Relaxed structures: Fm-3m PbSe(100) on Fm-3m LaP(100)

1 cell of PbSe(100) on 1 of LaP(100), with [01-1] along [011]; the film is strained by −1.6% and −1.6% in the plane and +0.6% along its normal. The learned potential PET-MAD placed the film on the substrate, for up to three pairs of terminations. DFT then relaxed up to 6 Å on each side of the interface, with the rest of the substrate held and the rest of the film rigid, and the same atoms of each slab alone.

The interface (8 La, 8 P, 8 Pb and 8 Se atoms), relaxed in r2SCAN+rVV10:
32
Lattice="4.2778 0 0 0 4.2778 0 0 0 60.48" pbc="T T F"
P 4.277 0.009 7.414
La 2.141 2.151 7.465
La 0.003 0.008 10.408
P 2.133 2.144 10.376
P 0 0 13.388
La 2.139 2.139 13.388
La 0 0 16.413
P 2.139 2.139 16.413
P 0 0 19.438
La 2.139 2.139 19.438
La 0 0 22.463
P 2.139 2.139 22.463
La 2.138 2.135 25.474
P 4.277 4.273 25.484
P 2.136 2.131 28.476
La 4.275 4.27 28.509
Pb 2.134 2.128 31.418
Se 4.273 4.266 31.509
Se 2.134 2.124 34.656
Pb 4.272 4.263 34.685
Pb 2.125 2.123 37.699
Se 4.264 4.261 37.699
Se 2.125 2.123 40.791
Pb 4.264 4.261 40.791
Pb 2.125 2.123 43.883
Se 4.264 4.261 43.883
Se 2.125 2.123 46.975
Pb 4.264 4.261 46.975
Pb 2.124 2.122 50.18
Se 4.263 4.259 50.171
Se 2.123 2.123 53.095
Pb 4.258 4.263 53.077

The strained slab of Fm-3m PbSe(100) alone (8 Pb and 8 Se atoms), relaxed in r2SCAN+rVV10:
16
Lattice="4.2778 0 0 0 4.2778 0 0 0 34.56" pbc="T T F"
Se 4.251 4.258 6.548
Pb 2.111 2.119 6.575
Se 2.113 2.119 9.473
Pb 4.251 4.257 9.469
Pb 2.115 2.115 12.644
Se 4.253 4.254 12.644
Se 2.115 2.115 15.736
Pb 4.253 4.254 15.736
Pb 2.115 2.115 18.828
Se 4.253 4.254 18.828
Se 2.115 2.115 21.92
Pb 4.253 4.254 21.92
Pb 2.113 2.115 25.125
Se 4.252 4.252 25.116
Se 2.112 2.116 28.04
Pb 4.248 4.256 28.021
